Relaxed surfaces of MgCa2Te3 (P-3m1)

Miller indices refer to the conventional cell with roughly a = 4.4 Å, c = 10.8 Å. A slab's termination, or an adsorbate's site, needn't be the most stable one. Unless it was free, the lattice is the bulk crystal's, which may come from another functional.

A (01-12) slab (10 Ca, 5 Mg and 15 Te atoms), relaxed in r2SCAN+rVV10:
30
Lattice="4.3865 0 0 0 13.1826 0 0 0 27.6326" pbc="T T F"
Te 0 4.381 7.439
Te 0 8.982 7.46
Ca 2.193 6.656 7.602
Te 0 13.032 7.647
Ca 2.193 2.13 7.71
Mg 2.193 10.988 7.896
Mg 0 0.018 10.628
Ca 0 8.855 10.647
Ca 0 4.333 10.666
Te 2.193 6.592 10.675
Te 2.193 11.134 10.726
Te 2.193 2.061 10.81
Te 0 0.138 13.754
Mg 2.193 2.189 13.816
Ca 2.193 6.516 13.794
Te 0 8.781 13.816
Ca 2.193 11.045 13.839
Te 0 4.241 13.879
Te 2.193 2.318 16.823
Te 2.193 6.427 16.907
Ca 0 0.045 16.967
Mg 0 4.361 17.004
Ca 0 8.707 16.986
Te 2.193 10.969 16.957
Mg 2.193 6.574 19.736
Ca 2.193 2.249 19.923
Te 0 4.529 19.986
Ca 2.193 10.905 20.03
Te 0 8.58 20.173
Te 0 13.181 20.193

A (01-13) slab (20 Ca, 10 Mg and 30 Te atoms), relaxed in r2SCAN+rVV10:
60
Lattice="8.773 0 0 -2.1932 15.6823 0 0 0 28.0679" pbc="T T F"
Te 0.039 13.452 7.758
Te 4.346 13.46 7.757
Mg 6.581 14.844 8.112
Ca 2.198 11.328 8.383
Ca 6.574 11.301 8.352
Te 0.008 9.071 8.629
Te 4.378 9.06 8.634
Ca 2.175 6.978 9.39
Ca 6.598 6.984 9.385
Te -0.002 4.719 9.772
Te 4.388 4.796 9.759
Te 0.001 0.818 10.342
Te 4.386 0.862 10.444
Mg 2.282 2.895 10.459
Mg 6.491 2.895 10.462
Ca 0.084 14.2 10.854
Ca 4.303 14.202 10.854
Te 2.194 11.954 11.415
Te 6.579 12.009 11.388
Ca 4.405 9.747 11.741
Ca -0.019 9.753 11.743
Te 2.19 7.566 12.428
Te 6.583 7.559 12.434
Mg 0.007 5.524 12.647
Mg 4.379 5.538 12.649
Te 2.175 3.517 13.208
Te 6.598 3.521 13.209
Ca -0.001 1.247 13.577
Ca 4.388 1.27 13.577
Te 0 14.743 14.034
Te 4.386 14.743 14.034
Ca 6.579 12.533 14.491
Ca 2.194 12.556 14.491
Te 0.018 10.286 14.86
Te 4.368 10.282 14.858
Mg 2.186 8.279 15.421
Mg 6.587 8.265 15.419
Te 0.003 6.237 15.64
Te 4.384 6.244 15.634
Ca 2.212 4.05 16.325
Ca 6.561 4.056 16.327
Te -0.001 1.849 16.653
Te 4.388 1.794 16.68
Ca -0.084 15.286 17.214
Ca 4.47 15.284 17.214
Mg -0.089 10.908 17.609
Mg 4.475 10.908 17.606
Te 6.58 12.941 17.624
Te 2.192 12.985 17.726
Te 6.578 9.007 18.309
Te 2.196 9.084 18.296
Ca 0.018 6.825 18.678
Ca 4.369 6.819 18.683
Te 2.185 4.732 19.439
Te 6.589 4.743 19.434
Ca -0.005 2.475 19.685
Ca 4.393 2.502 19.716
Mg 2.192 14.641 19.956
Te 6.621 0.343 20.311
Te 2.154 0.351 20.31

A (01-11) slab (16 Ca, 8 Mg and 24 Te atoms), relaxed in r2SCAN+rVV10:
48
Lattice="8.773 0 0 -2.1932 11.4231 0 0 0 29.3504" pbc="T T F"
Te 2.267 2.134 8.117
Te 6.503 2.111 8.115
Mg 0.007 0.816 8.331
Ca -0.019 4.236 8.805
Ca 4.404 4.218 8.849
Te 2.197 6.373 9.166
Te 6.575 6.426 9.172
Ca 0.062 8.437 9.968
Ca 4.324 8.446 9.951
Te 6.582 10.579 10.446
Te 2.19 10.677 10.426
Mg 2.334 1.313 10.973
Mg 6.441 1.303 10.98
Te -0.002 3.187 11.745
Te 4.389 3.264 11.802
Ca 2.166 5.438 12.281
Ca 6.607 5.446 12.268
Te -0.006 7.608 12.921
Te 4.393 7.6 12.892
Ca 2.196 9.823 13.43
Ca 6.577 9.812 13.507
Te 2.192 0.578 14.008
Te 6.581 0.578 14.01
Mg -0.001 2.53 14.634
Mg 4.388 2.523 14.716
Te 2.194 4.476 15.342
Te 6.579 4.476 15.34
Ca 4.389 6.665 15.844
Ca -0.003 6.653 15.92
Te 2.199 8.868 16.429
Te 6.573 8.877 16.458
Ca 0.027 11.039 17.07
Ca 4.359 11.031 17.082
Te -0.002 1.789 17.548
Te 4.388 1.866 17.605
Mg 2.053 3.741 18.378
Mg 6.719 3.75 18.37
Te 0.003 5.8 18.925
Te 4.384 5.897 18.904
Ca 2.131 8.039 19.382
Ca 6.642 8.03 19.399
Te 4.391 10.05 20.178
Te -0.004 10.104 20.184
Ca -0.017 0.836 20.501
Ca 4.405 0.817 20.546
Mg 4.38 4.237 21.019
Te 2.119 2.919 21.234
Te 6.657 2.942 21.236
